Relaxed structures from a DFT study of these cases, among others:
- the reaction Al(OCH3)2* + F* + CH3OH(g) → Al(OCH3)3* + HF(g) at a top Al atom (originally bonded to 3 O and 3 F) on fluorinated α-Al2O3(0001), with 15.3 F per nm²
- the reaction Al(OCH3)3* → Al vacancy + Al(OCH3)3(g) at a top Al atom (originally bonded to 3 O and 3 F) on fluorinated α-Al2O3(0001), with 15.3 F per nm²
- the reaction Al* + 3 F* → Al vacancy + AlF3(g) at a top Al atom (originally bonded to 3 O and 3 F) on fluorinated α-Al2O3(0001), with 15.3 F per nm²
- the reaction Al* + 3 F* + 3 CH3OH(g) → Al vacancy + Al(OCH3)3(g) + 3 HF(g) at a top Al atom (originally bonded to 3 O and 3 F) on fluorinated α-Al2O3(0001), with 15.3 F per nm²
- gaseous Al(OCH3)3
- the reaction Al(OCH3)2* + F* + Si(CH3)3(OCH3)(g) → Al(OCH3)3* + SiF(CH3)3(g) at a top Al atom (originally bonded to 3 O and 3 F) on fluorinated α-Al2O3(0001), with 15.3 F per nm²
- the reaction Al* + 3 F* + 3 Si(CH3)3(OCH3)(g) → Al vacancy + Al(OCH3)3(g) + 3 SiF(CH3)3(g) at a top Al atom (originally bonded to 3 O and 3 F) on fluorinated α-Al2O3(0001), with 15.3 F per nm²
- a top Al atom (originally bonded to 3 O and 3 F) carrying 2 OCH3 (the surface has 2 F fewer) on fluorinated α-Al2O3(0001), with 15.3 F per nm²

They can include metastable forms and reference structures, such as a clean host or a free molecule. Learned potentials proposed many of the starting structures, and made any amorphous part.

A slab (Al42C3F39H9O45), relaxed in r2SCAN+rVV10 with the first 28 atoms held:
138
Lattice="12.5758 0 0 -6.2879 10.891 0 0 0 25" pbc="T T F"
F 10.91 0.639 6
F 1.387 1.123 6.001
F 3.873 1.349 6.001
F 6.419 2.195 6.001
F 9.472 2.679 6
F -0.618 2.905 6
F 1.928 3.751 6
F 4.981 4.235 6
F 7.466 4.461 6
F -2.563 5.307 6
F 0.489 5.791 6
F 2.975 6.017 6
F 5.521 6.863 6
F -4.002 7.347 6
F -1.516 7.573 6
F 1.03 8.419 6.001
F 4.082 8.903 6
F 6.568 9.129 6
F -3.462 9.975 6
F -0.409 10.459 6
F 2.077 10.684 6
Al 5.391 1.038 6.824
Al 0.899 2.593 6.824
Al 8.984 4.149 6.824
Al 4.492 5.705 6.824
Al 0.001 7.261 6.824
Al -4.491 8.817 6.824
Al 3.594 10.373 6.824
Al 1.798 5.185 7.149
Al -2.695 6.742 7.15
Al 0.9 9.855 7.15
Al 2.691 0.518 7.156
Al 10.783 2.071 7.156
Al 6.289 3.63 7.152
Al 5.392 8.303 7.156
O 4.28 0.079 8.063
O 6.78 0.558 8.064
O 9.608 0.925 8.068
O -0.209 1.63 8.078
O 2.285 2.109 8.068
O 5.113 2.481 8.068
O 7.873 3.187 8.067
O 10.369 3.667 8.063
O 0.625 4.035 8.061
O 3.382 4.742 8.064
O 5.881 5.224 8.067
O 8.704 5.592 8.064
O -1.109 6.299 8.059
O 1.389 6.781 8.059
O 4.217 7.146 8.063
O 6.972 7.858 8.068
O -3.105 8.333 8.061
O -0.278 8.703 8.059
O 2.482 9.414 8.061
O 4.982 9.895 8.078
O -4.771 10.258 8.078
Al 0.001 0 8.932
Al 8.09 1.554 8.876
Al 3.589 3.11 8.877
Al -0.894 4.664 8.864
Al 7.187 6.229 8.877
Al 2.697 7.784 8.864
Al -1.801 9.335 8.864
Al 5.386 1.039 9.423
Al 0.893 2.578 9.437
Al 8.985 4.145 9.423
Al 4.495 5.708 9.423
Al 0 7.261 9.411
Al -4.501 8.83 9.437
Al 3.611 10.375 9.437
O 8.368 0.112 10.243
O 3.87 1.67 10.248
O 6.695 2.037 10.242
O 9.197 2.516 10.247
O -0.629 3.241 10.233
O 2.202 3.589 10.243
O 4.706 4.076 10.243
O 7.466 4.779 10.242
O -2.29 5.164 10.224
O 0.214 5.633 10.228
O 2.962 6.325 10.224
O 5.801 6.706 10.248
O 8.297 7.191 10.243
O -1.516 7.891 10.228
O 1.305 8.26 10.228
O 3.798 8.725 10.233
O -3.166 9.817 10.233
O -0.669 10.293 10.224
O 11.194 0.492 10.267
O 1.118 0.952 10.268
O 6.554 9.448 10.267
Al 1.793 5.184 11.142
Al -2.694 6.748 11.142
Al 0.904 9.852 11.141
Al 2.695 0.509 11.188
Al 10.789 2.079 11.188
Al 6.289 3.631 11.158
Al 5.383 8.304 11.188
Al -0.91 4.684 11.444
Al 2.689 7.761 11.444
Al -1.775 9.338 11.443
Al 8.078 1.558 11.467
Al 3.6 3.118 11.467
Al 7.189 6.216 11.467
Al 0.001 0 11.582
F 7.058 0.391 12.307
F 9.563 1.26 12.346
F 2.599 1.98 12.346
F 5.11 2.808 12.315
F 7.591 3.022 12.315
F -1.983 3.576 12.29
F 0.601 4.373 12.3
F 3.098 4.584 12.307
F 6.166 5.063 12.315
F 8.71 5.917 12.307
F -1.379 6.15 12.296
F 1.653 6.622 12.295
F 4.184 7.385 12.29
F 6.704 7.652 12.346
F -2.8 8.185 12.3
F -0.271 9.011 12.295
F 2.202 9.225 12.3
F -2.199 10.821 12.29
O -0.489 1.535 12.386
O 5.205 9.7 12.386
O -4.713 10.548 12.386
C -0.388 1.922 13.758
H 0.024 2.924 13.832
H -3.764 9.41 13.831
H 3.743 9.455 13.831
C 4.818 9.593 13.758
C -4.428 10.266 13.758
H 2.331 0.24 14.227
H 11.203 1.899 14.226
H 5.325 8.747 14.224
H 0.281 1.242 14.279
H -5.35 10.023 14.279
H 5.077 10.51 14.281
